Relaxed surfaces of IrFeMn2 (P4/mmm)

Miller indices refer to the conventional cell with roughly a = 3.8 Å, c = 3.7 Å. A slab's termination, or an adsorbate's site, needn't be the most stable one. Unless it was free, the lattice is the bulk crystal's, which may come from another functional.

A (111) slab (5 Fe, 5 Ir and 10 Mn atoms, net moment 15.2 μB), relaxed in r2SCAN:
20
Lattice="5.2877 0 0 -2.583 4.6204 0 0 0 22.9918" pbc="T T F"
Mn 3.994 0.9 7.001
Fe 1.363 0.924 7.136
Mn 2.711 3.211 7.101
Ir 0.058 3.21 7.248
Mn -0.066 1.606 9.304
Ir 2.579 1.597 9.281
Mn -1.359 3.916 9.341
Fe 1.296 3.943 9.319
Mn 2.522 0.084 11.496
Ir 5.166 0.084 11.496
Mn 1.231 2.394 11.496
Fe 3.874 2.394 11.496
Fe 1.165 0.846 13.673
Mn 3.82 0.873 13.651
Ir -0.118 3.192 13.711
Mn 2.527 3.183 13.688
Ir 2.404 1.579 15.744
Mn -0.25 1.578 15.891
Fe 1.098 3.865 15.856
Mn -1.532 3.889 15.991

A (100) slab (3 Fe, 3 Ir and 6 Mn atoms, net moment 8.6 μB), relaxed in r2SCAN with the first 4 atoms held:
12
Lattice="3.7818 0 0 0 3.7897 0 0 0 23.5592" pbc="T T F"
Ir 0 0 10.856
Mn 1.891 1.895 10.856
Mn 1.891 0 12.704
Fe 0 1.895 12.704
Mn 1.891 1.895 6.946
Ir 0 0 7.264
Mn 1.891 0 8.987
Fe 0 1.895 8.967
Mn 1.891 1.895 14.525
Ir 0 0 14.588
Fe 0 1.895 16.254
Mn 1.891 0 16.414

A (001) slab (3 Fe, 3 Ir and 6 Mn atoms, net moment 8.6 μB), relaxed in r2SCAN with the first 4 atoms held:
12
Lattice="3.6957 0 0 0 3.7897 0 0 0 23.7745" pbc="T T F"
Ir 0 0 10.942
Fe 1.848 1.895 10.942
Mn 1.848 0 12.833
Mn 0 1.895 12.833
Fe 1.848 1.895 6.965
Ir 0 0 7.235
Mn 1.848 0 9.015
Mn 0 1.895 9.043
Ir 0 0 14.721
Fe 1.848 1.895 14.709
Mn 0 1.895 16.526
Mn 1.848 0 16.568

A (212) slab (18 Fe, 18 Ir and 36 Mn atoms, net moment 54 μB), relaxed in r2SCAN:
72
Lattice="5.2877 0 0 0.1218 16.0542 0 0 0 25.5509" pbc="T T F"
Mn 5.259 0.771 7.08
Ir 2.603 0.92 7.285
Mn 3.985 3.08 7.665
Mn 1.47 11.002 7.742
Fe 1.305 3.061 7.763
Fe 4.088 11.112 7.933
Mn 0.13 13.347 8.301
Mn 2.693 5.282 8.366
Ir 0.051 5.243 8.502
Ir 2.751 13.263 8.483
Fe 4.055 7.516 8.93
Mn 1.432 7.551 8.885
Fe 1.496 15.515 8.943
Mn 4.122 15.517 8.973
Ir 0.117 1.714 9.608
Ir 2.819 9.7 9.605
Mn 2.76 1.735 9.651
Mn 0.164 9.72 9.652
Fe 4.114 3.933 10.277
Mn 1.477 3.955 10.312
Fe 1.516 11.957 10.265
Mn 4.182 11.977 10.283
Mn 0.197 6.207 10.886
Ir 2.847 6.212 10.865
Ir 0.252 14.221 10.87
Mn 2.885 14.212 10.905
Mn 1.471 0.384 11.515
Fe 4.118 0.372 11.511
Fe 1.54 8.397 11.516
Mn 4.183 8.416 11.533
Ir 0.256 10.632 12.149
Mn 2.892 10.631 12.141
Mn 0.179 2.601 12.152
Ir 2.826 2.601 12.152
Fe 1.535 4.835 12.775
Mn 4.179 4.835 12.775
Mn 1.596 12.862 12.775
Fe 4.24 12.862 12.775
Ir 0.244 7.07 13.399
Mn 2.891 7.07 13.399
Mn 0.3 15.094 13.409
Ir 2.936 15.093 13.401
Fe 1.53 1.273 14.035
Mn 4.175 1.254 14.018
Mn 1.6 9.287 14.036
Fe 4.24 9.298 14.039
Mn 0.307 11.513 14.646
Ir 0.223 3.459 14.686
Mn 2.874 3.464 14.665
Ir 2.94 11.504 14.681
Mn 1.593 5.716 15.239
Fe 4.244 5.738 15.273
Mn 4.298 13.748 15.267
Fe 1.676 13.768 15.286
Mn 0.311 7.936 15.9
Ir 2.954 7.957 15.942
Ir 0.373 16.025 15.946
Mn 3.028 16.005 15.899
Fe 4.303 2.155 16.621
Fe 1.696 10.21 16.608
Mn 4.358 10.208 16.578
Mn 1.639 2.12 16.666
Ir 3.019 4.428 17.049
Ir 0.441 12.462 17.068
Mn 0.378 4.389 17.185
Mn 3.062 12.378 17.25
Fe 4.392 14.613 17.618
Fe 1.765 6.61 17.788
Mn 1.722 14.723 17.809
Mn 4.373 6.591 17.886
Ir 0.467 8.751 18.266
Mn 3.099 8.9 18.471
